Relaxed surfaces of LiBC8 (C2/m)

Miller indices refer to the conventional cell with roughly a = 13.1 Å, b = 7.5 Å, c = 7.6 Å, beta = 90.2°. A slab's termination, or an adsorbate's site, needn't be the most stable one. Unless it was free, the lattice is the bulk crystal's, which may come from another functional.

A (001) slab (8 B, 64 C and 8 Li atoms), relaxed in r2SCAN with the first 40 atoms held:
80
Lattice="7.5314 0 0 -3.7657 6.5343 0 0 0 27.45" pbc="T T F"
C 1.296 0.756 10.882
C 3.766 0.842 10.91
C 6.236 0.756 10.882
B 0 1.519 10.867
C 2.527 1.521 10.901
C 5.005 1.521 10.901
C 0 3.02 10.88
C 2.512 2.958 10.894
C 5.02 2.958 10.894
C -1.265 3.699 10.892
C 1.265 3.699 10.892
C 3.766 3.678 10.9
C -1.293 5.111 10.893
C 1.293 5.111 10.893
C 3.766 5.137 10.892
C -2.508 5.849 10.888
C 2.508 5.849 10.888
B 0 5.87 10.921
Li 0 0.128 12.79
C 1.258 0.941 14.693
B 3.766 0.92 14.66
C 6.273 0.941 14.693
C 0 1.653 14.689
C 2.472 1.679 14.688
C 5.059 1.679 14.688
C 0 3.112 14.681
C 2.501 3.091 14.689
C 5.03 3.091 14.689
C -1.254 3.832 14.686
C 1.254 3.832 14.686
C 3.766 3.77 14.701
C -1.239 5.27 14.679
C 1.239 5.27 14.679
B 3.766 5.271 14.714
C 0 5.949 14.671
C -2.47 6.034 14.699
C 2.47 6.034 14.699
Li 0 0.256 16.605
Li 3.766 2.401 16.561
Li 0 4.645 16.65
B 3.766 0.646 7.033
C 0 5.677 7.047
C 1.256 0.663 7.061
C 6.276 0.663 7.061
C 0 1.375 7.057
C 2.47 1.403 7.061
C 5.062 1.403 7.061
C 0 2.831 7.057
C 2.5 2.818 7.058
C 5.032 2.818 7.058
C 3.766 3.501 7.061
C -1.255 3.556 7.061
C 1.255 3.556 7.061
C -1.243 4.998 7.058
C 1.243 4.998 7.058
B 3.766 5.005 7.051
C -2.469 5.761 7.073
C 2.469 5.761 7.073
Li 3.766 2.123 8.9
Li 3.766 6.506 8.934
Li 0 4.369 8.992
B 0 1.76 18.546
C 1.297 0.995 18.575
C 6.234 0.995 18.575
C 3.766 1.077 18.61
C 2.527 1.757 18.598
C 5.004 1.757 18.598
C 2.51 3.194 18.588
C 5.021 3.194 18.588
C 0 3.258 18.572
C -1.265 3.934 18.583
C 1.265 3.934 18.583
C 3.766 3.911 18.592
C -1.292 5.346 18.587
C 1.292 5.346 18.587
C 3.766 5.369 18.579
C -2.503 6.082 18.573
B 0 6.106 18.612
C 2.503 6.082 18.573
Li 0 0.286 20.2

A (110) slab (8 B, 64 C and 8 Li atoms), relaxed in r2SCAN with the first 28 atoms held:
80
Lattice="7.5417 0 0 0.2218 7.6308 0 0 0 27.1088" pbc="T T F"
Li 7.52 0.028 11.364
C 1.307 2.009 12.096
C 3.816 1.997 12.09
C 6.36 2.011 12.092
C 1.386 5.811 12.078
C 3.995 5.809 12.087
C 6.471 5.799 12.155
C 2.571 2.014 12.825
C 5.083 2.003 12.777
C 7.598 2.016 12.823
B 2.687 5.837 12.828
C 5.225 5.815 12.839
C 7.708 5.811 12.835
Li 3.781 0.109 13.554
Li 3.892 3.925 13.554
C 0.076 2.038 14.274
C 2.559 2.034 14.27
B 5.098 2.013 14.281
C 0.186 5.833 14.286
C 2.701 5.847 14.331
C 5.213 5.836 14.284
C 3.789 2.04 15.022
C 6.398 2.039 15.03
C 1.314 2.05 14.953
C 1.424 5.839 15.016
C 6.477 5.84 15.012
C 3.968 5.852 15.018
Li 0.043 0.19 15.745
Li 7.642 4.4 6.519
C 1.39 4.652 8.101
B 1.365 3.087 8.154
C 3.896 3.097 8.21
C 6.367 3.119 8.23
C 3.887 4.528 8.214
C 6.401 4.572 8.196
C 5.129 2.46 8.486
C 2.654 2.466 8.607
C 7.602 2.497 8.62
C 5.126 5.129 8.624
C 0.154 5.162 8.627
C 2.641 5.128 8.656
Li 3.747 0.113 9.207
B 5.116 1.918 9.921
C 0.188 5.773 9.903
C 5.123 5.775 9.891
C 0.091 2 9.956
C 2.584 1.993 9.956
C 2.663 5.703 9.962
B 6.43 5.848 10.649
C 1.329 1.928 10.668
C 3.804 1.889 10.676
C 6.408 1.913 10.685
C 1.403 5.811 10.651
C 3.929 5.811 10.651
C 4.011 5.746 16.441
C 1.41 5.782 16.427
C 6.486 5.825 16.443
C 6.343 2.144 16.455
B 1.311 2.234 16.453
C 3.818 2.196 16.46
Li 3.637 0.155 16.746
C 5.073 2.072 17.151
C 7.546 2.138 17.207
C 2.611 2.168 17.215
B 2.712 5.776 17.212
C 0.194 5.92 17.152
C 5.239 5.908 17.158
C 2.572 1.533 18.492
C 5.062 1.522 18.467
C 7.547 1.552 18.494
C 0.258 6.515 18.455
C 5.21 6.482 18.463
C 2.735 6.475 18.575
C 1.507 7.136 18.839
C 3.8 0.917 18.905
C 1.289 0.96 18.915
C 3.977 7.096 18.885
B 6.504 7.106 18.922
C 6.303 1.036 19.016
Li 0.047 0.703 20.591

A (001) slab (16 B, 128 C and 16 Li atoms), relaxed in r2SCAN:
160
Lattice="7.5417 0 0 -0.0206 13.0506 0 0 0 29.3194" pbc="T T F"
Li 7.51 0.109 7.287
C 3.717 0.84 8.949
C 2.48 1.523 8.946
B 2.465 3.023 8.92
C 4.976 3.036 8.948
C 7.493 3.042 8.935
C 6.239 3.745 8.946
C 1.16 3.772 8.927
C 3.768 3.767 8.948
C 1.195 5.188 8.942
C 3.734 5.188 8.947
C 6.238 5.195 8.942
C 4.977 5.919 8.945
C 7.494 5.916 8.946
B 2.463 7.368 8.939
C 4.989 7.36 8.949
C 7.477 7.364 8.943
C 6.236 8.041 8.948
C 1.16 8.118 8.946
B 6.228 9.541 8.923
C 1.201 9.551 8.945
C 3.718 9.554 8.945
C -0.01 10.281 8.948
C 2.465 10.263 8.947
C 4.925 10.294 8.93
C 2.469 11.708 8.941
C 4.952 11.706 8.938
C 1.204 12.439 8.95
C 3.716 12.439 8.947
C 1.235 0.839 8.956
B 6.231 0.849 8.981
C 0 1.591 8.955
C 4.933 1.598 8.96
C 2.47 5.867 8.959
C 3.766 8.112 8.962
C 7.498 11.701 8.958
C 6.228 12.393 8.958
Li 3.753 2.289 10.817
Li 3.771 6.605 10.838
Li 7.52 8.775 10.81
Li 0.014 0.075 10.876
Li 0.038 4.423 10.898
Li 3.804 10.907 10.908
B 5.102 5.828 12.748
C 0.013 11.611 12.746
B 1.322 12.353 12.732
C 1.327 0.807 12.75
C 3.842 0.761 12.763
C 6.356 0.759 12.76
C 0.06 1.494 12.76
C 2.604 1.491 12.772
C 5.092 1.487 12.77
C 0.026 2.914 12.767
C 2.634 2.904 12.786
C 5.095 2.934 12.769
C 3.841 3.639 12.779
C 6.359 3.644 12.769
B 1.33 3.656 12.797
C 3.794 5.087 12.762
C 6.402 5.079 12.763
C 1.318 5.156 12.775
C 0.08 5.836 12.777
C 2.563 5.839 12.77
C 0.061 7.286 12.78
C 2.575 7.284 12.778
C 5.088 7.332 12.771
C 1.312 8.012 12.783
C 3.821 8.018 12.777
C 6.364 8.016 12.787
C 3.787 9.439 12.778
C 6.395 9.429 12.789
C 1.314 9.459 12.772
C 0.061 10.163 12.773
C 2.578 10.169 12.77
B 5.091 10.18 12.8
C 2.622 11.604 12.75
C 5.078 11.681 12.763
C 3.841 12.361 12.761
C 6.324 12.364 12.754
Li 3.87 6.462 14.665
Li 0.092 12.986 14.654
C 1.419 0.559 16.55
C 3.902 0.562 16.542
C 2.664 1.241 16.544
B 2.653 2.742 16.522
C 0.141 2.759 16.54
C 1.348 3.493 16.534
C 6.429 3.463 16.55
C 1.378 4.906 16.547
C 6.432 4.91 16.549
C 1.384 9.279 16.55
C 3.901 9.285 16.547
B 6.413 9.268 16.52
C 0.174 10.009 16.542
C 2.648 9.989 16.548
C 5.108 10.019 16.53
C 0.141 11.43 16.543
C 2.65 11.436 16.536
C 5.139 11.432 16.532
C 6.416 12.116 16.548
C 1.386 12.164 16.541
C 3.9 12.162 16.54
B 6.422 0.569 16.571
C 0.189 1.311 16.558
C 5.122 1.318 16.557
C 5.165 2.753 16.55
C 3.956 3.483 16.552
C 3.923 4.904 16.56
C 0.14 5.637 16.556
C 2.655 5.591 16.569
C 5.168 5.638 16.559
C 0.121 7.087 16.558
B 2.64 7.095 16.587
C 5.18 7.084 16.566
C 1.34 7.844 16.569
C 3.949 7.837 16.573
C 6.425 7.767 16.557
Li 3.944 1.974 18.422
Li 3.968 6.322 18.444
Li 0.158 8.541 18.411
Li 0.229 4.109 18.503
Li 3.983 10.673 18.51
Li 0.191 12.843 18.482
B 5.293 5.548 20.339
C 1.512 0.531 20.36
C 4.03 0.481 20.374
C 6.547 0.478 20.375
C 0.248 1.209 20.373
C 2.787 1.21 20.377
C 5.286 1.203 20.378
C 0.214 2.63 20.372
C 2.822 2.625 20.392
C 5.285 2.653 20.373
B 1.517 3.375 20.4
C 4.031 3.355 20.385
C 6.548 3.362 20.371
C 3.982 4.807 20.364
C 6.591 4.799 20.359
C 1.503 4.875 20.374
C 0.265 5.558 20.37
C 2.747 5.559 20.364
C 0.246 7.009 20.372
C 2.758 7.009 20.37
C 5.275 7.055 20.362
C 1.493 7.74 20.378
C 4.006 7.747 20.361
C 6.552 7.742 20.382
C 1.497 9.185 20.373
C 3.972 9.168 20.372
C 6.579 9.154 20.389
C 0.243 9.895 20.375
C 2.76 9.897 20.375
B 5.276 9.907 20.397
C 0.195 11.336 20.357
C 2.802 11.33 20.373
C 5.267 11.407 20.371
B 1.499 12.081 20.38
C 4.027 12.084 20.377
C 6.515 12.088 20.37
Li 4.014 6.288 22.032

A (001) slab (16 B, 128 C and 16 Li atoms), relaxed in r2SCAN:
160
Lattice="7.5417 0 0 -0.0206 13.0506 0 0 0 29.3194" pbc="T T F"
Li 7.404 13.01 7.275
C 1.152 0.686 8.942
C 3.633 0.687 8.936
C 2.396 1.37 8.933
C 4.849 1.445 8.947
C 7.458 1.438 8.942
B 2.382 2.87 8.907
C 4.892 2.883 8.934
C 7.41 2.89 8.921
C 1.077 3.62 8.914
C 3.685 3.615 8.934
C 6.156 3.592 8.932
C 1.112 5.035 8.927
C 3.65 5.036 8.933
C 6.155 5.042 8.927
C 2.386 5.715 8.945
C 4.893 5.767 8.93
C 7.411 5.764 8.93
B 2.38 7.215 8.924
C 4.905 7.208 8.933
C 7.393 7.212 8.928
C 6.153 7.888 8.933
C 1.076 7.966 8.931
C 3.683 7.96 8.946
C 1.118 9.398 8.929
C 3.635 9.401 8.929
B 6.144 9.389 8.907
C 2.381 10.11 8.932
C 4.841 10.142 8.915
C 7.448 10.128 8.932
C 7.414 11.548 8.944
C 2.385 11.555 8.927
C 4.868 11.554 8.922
C 6.145 12.241 8.943
C 1.12 12.286 8.936
C 3.632 12.287 8.933
B 6.148 0.697 8.967
Li 3.674 2.152 10.808
Li 3.69 6.47 10.828
Li 7.441 8.639 10.799
Li 7.505 4.298 10.889
Li 3.727 10.782 10.898
Li 7.455 12.996 10.867
C 1.25 0.697 12.739
C 7.524 1.384 12.749
B 5.025 5.718 12.742
C 2.545 11.494 12.744
C 7.478 11.502 12.748
B 1.244 12.243 12.728
C 6.279 0.649 12.756
C 3.766 0.651 12.758
C 2.528 1.382 12.764
C 5.015 1.378 12.765
C 2.558 2.794 12.78
C 5.017 2.824 12.765
C 7.491 2.805 12.758
B 1.253 3.546 12.791
C 3.765 3.529 12.777
C 6.282 3.535 12.763
C 1.242 5.046 12.772
C 3.717 4.977 12.762
C 6.325 4.969 12.755
C 0.004 5.725 12.77
C 2.487 5.729 12.77
C 2.499 7.174 12.772
C 5.011 7.222 12.757
C 7.526 7.176 12.772
C 1.235 7.902 12.777
C 3.744 7.909 12.764
C 6.288 7.907 12.777
C 1.237 9.349 12.766
C 3.71 9.329 12.767
C 6.319 9.319 12.782
C -0.016 10.053 12.77
C 2.501 10.059 12.763
B 5.014 10.071 12.794
C 5.002 11.571 12.761
C 3.764 12.251 12.756
C 6.248 12.254 12.756
Li 3.868 6.461 14.663
Li 0.094 12.988 14.656
C 1.495 0.668 16.549
C 3.979 0.672 16.55
C 2.741 1.352 16.548
C 0.218 2.868 16.543
B 2.729 2.851 16.528
C 1.425 3.603 16.539
C 3.978 9.395 16.549
B 6.489 9.377 16.526
C 5.185 10.129 16.537
C 2.727 11.546 16.543
C 5.215 11.542 16.543
C 1.463 12.274 16.547
C 3.977 12.272 16.548
B 6.499 0.679 16.578
C 0.266 1.42 16.557
C 5.199 1.429 16.564
C 5.242 2.863 16.557
C 4.033 3.593 16.561
C 6.507 3.573 16.555
C 1.455 5.016 16.556
C 4 5.013 16.57
C 6.509 5.019 16.554
C 0.217 5.747 16.562
C 2.732 5.701 16.58
C 5.245 5.748 16.563
C 0.198 7.198 16.563
B 2.717 7.205 16.592
C 5.256 7.194 16.563
C 4.026 7.946 16.571
C 6.501 7.878 16.559
C 1.417 7.955 16.575
C 1.461 9.389 16.556
C 0.251 10.119 16.552
C 2.725 10.1 16.553
C 0.218 11.54 16.556
C 6.492 12.226 16.562
Li 4.019 2.099 18.43
Li 0.235 8.666 18.421
Li 0.309 4.245 18.512
Li 4.048 6.453 18.452
Li 4.063 10.809 18.521
Li 0.271 12.978 18.492
C 4.113 0.634 20.389
C 6.631 0.631 20.389
C 1.596 0.683 20.375
C 0.332 1.362 20.387
C 2.871 1.362 20.392
C 5.369 1.356 20.392
C 0.298 2.783 20.386
C 2.906 2.778 20.406
C 5.368 2.805 20.387
B 1.6 3.528 20.413
C 4.114 3.508 20.398
C 6.632 3.514 20.385
C 1.586 5.027 20.386
C 4.066 4.959 20.378
C 6.675 4.952 20.372
C 0.349 5.711 20.383
C 2.831 5.711 20.377
B 5.376 5.701 20.352
C 0.33 7.161 20.387
C 2.842 7.162 20.384
C 5.359 7.207 20.376
C 1.577 7.893 20.393
C 4.089 7.9 20.376
C 6.635 7.895 20.397
C 1.58 9.338 20.388
C 4.056 9.32 20.387
C 6.662 9.306 20.404
C 0.327 10.048 20.39
C 2.844 10.05 20.39
B 5.359 10.06 20.412
C 0.279 11.489 20.373
C 2.885 11.483 20.388
C 5.351 11.56 20.387
B 1.582 12.233 20.395
C 4.111 12.237 20.392
C 6.598 12.241 20.386
Li 4.099 6.438 22.044

A (100) slab (8 B, 64 C and 8 Li atoms), relaxed in r2SCAN with the first 28 atoms held:
80
Lattice="7.5314 0 0 0 7.634 0 0 0 27.1212" pbc="T T F"
Li 0 7.442 11.416
B 3.766 1.722 12.105
C 1.239 1.757 12.105
C 6.292 1.757 12.105
C 1.293 5.547 12.074
C 3.766 5.546 12.1
C 6.238 5.547 12.074
C 0 1.743 12.784
B 0 5.493 12.832
C 2.508 5.527 12.812
C 5.024 5.527 12.812
C 2.47 1.711 12.869
C 5.061 1.711 12.869
Li 3.766 3.598 13.561
Li 3.766 7.415 13.561
B 0 1.703 14.29
C 2.508 1.669 14.309
C 5.024 1.669 14.309
C 0 5.453 14.337
C 2.47 5.484 14.252
C 5.061 5.484 14.252
C 1.293 1.649 15.047
C 3.766 1.649 15.021
C 6.238 1.649 15.047
C 1.239 5.439 15.016
C 6.292 5.439 15.016
B 3.766 5.474 15.016
Li 0 7.387 15.706
Li 0 7.328 6.598
B 3.766 0.618 8.092
C 3.766 6.689 8.126
C 1.303 6.737 8.169
C 6.229 6.737 8.169
C 1.247 0.536 8.284
C 6.284 0.536 8.284
C 2.468 1.206 8.62
C 5.064 1.206 8.62
B 0 6.083 8.586
C 2.547 6.156 8.62
C 4.984 6.156 8.62
C 0 1.139 8.659
C 2.505 1.778 9.919
C 5.026 1.778 9.919
C 2.521 5.568 9.927
C 5.01 5.568 9.927
C 0 1.734 9.971
C 0 5.458 9.969
Li 3.766 7.531 10.231
C 3.766 1.927 10.605
C 1.259 1.816 10.679
C 6.272 1.816 10.679
C 1.262 5.474 10.661
C 3.766 5.469 10.651
C 6.269 5.474 10.661
C 1.258 5.45 16.443
C 6.273 5.45 16.443
C 1.263 1.534 16.457
C 6.269 1.534 16.457
C 3.766 1.57 16.46
C 3.766 5.542 16.522
C 0 5.347 17.144
C 0 1.476 17.152
C 2.523 1.611 17.188
C 5.009 1.611 17.188
C 2.505 5.384 17.197
C 5.026 5.384 17.197
Li 3.766 7.272 17.899
B 0 2.082 18.544
C 2.551 2.172 18.505
C 4.98 2.172 18.505
C 0 4.766 18.459
C 2.465 4.834 18.504
C 5.067 4.834 18.504
C 1.244 4.166 18.839
C 6.288 4.166 18.839
C 1.301 2.736 18.967
C 3.766 2.684 19.014
C 6.231 2.736 18.967
B 3.766 4.234 18.999
Li 0 3.327 20.526
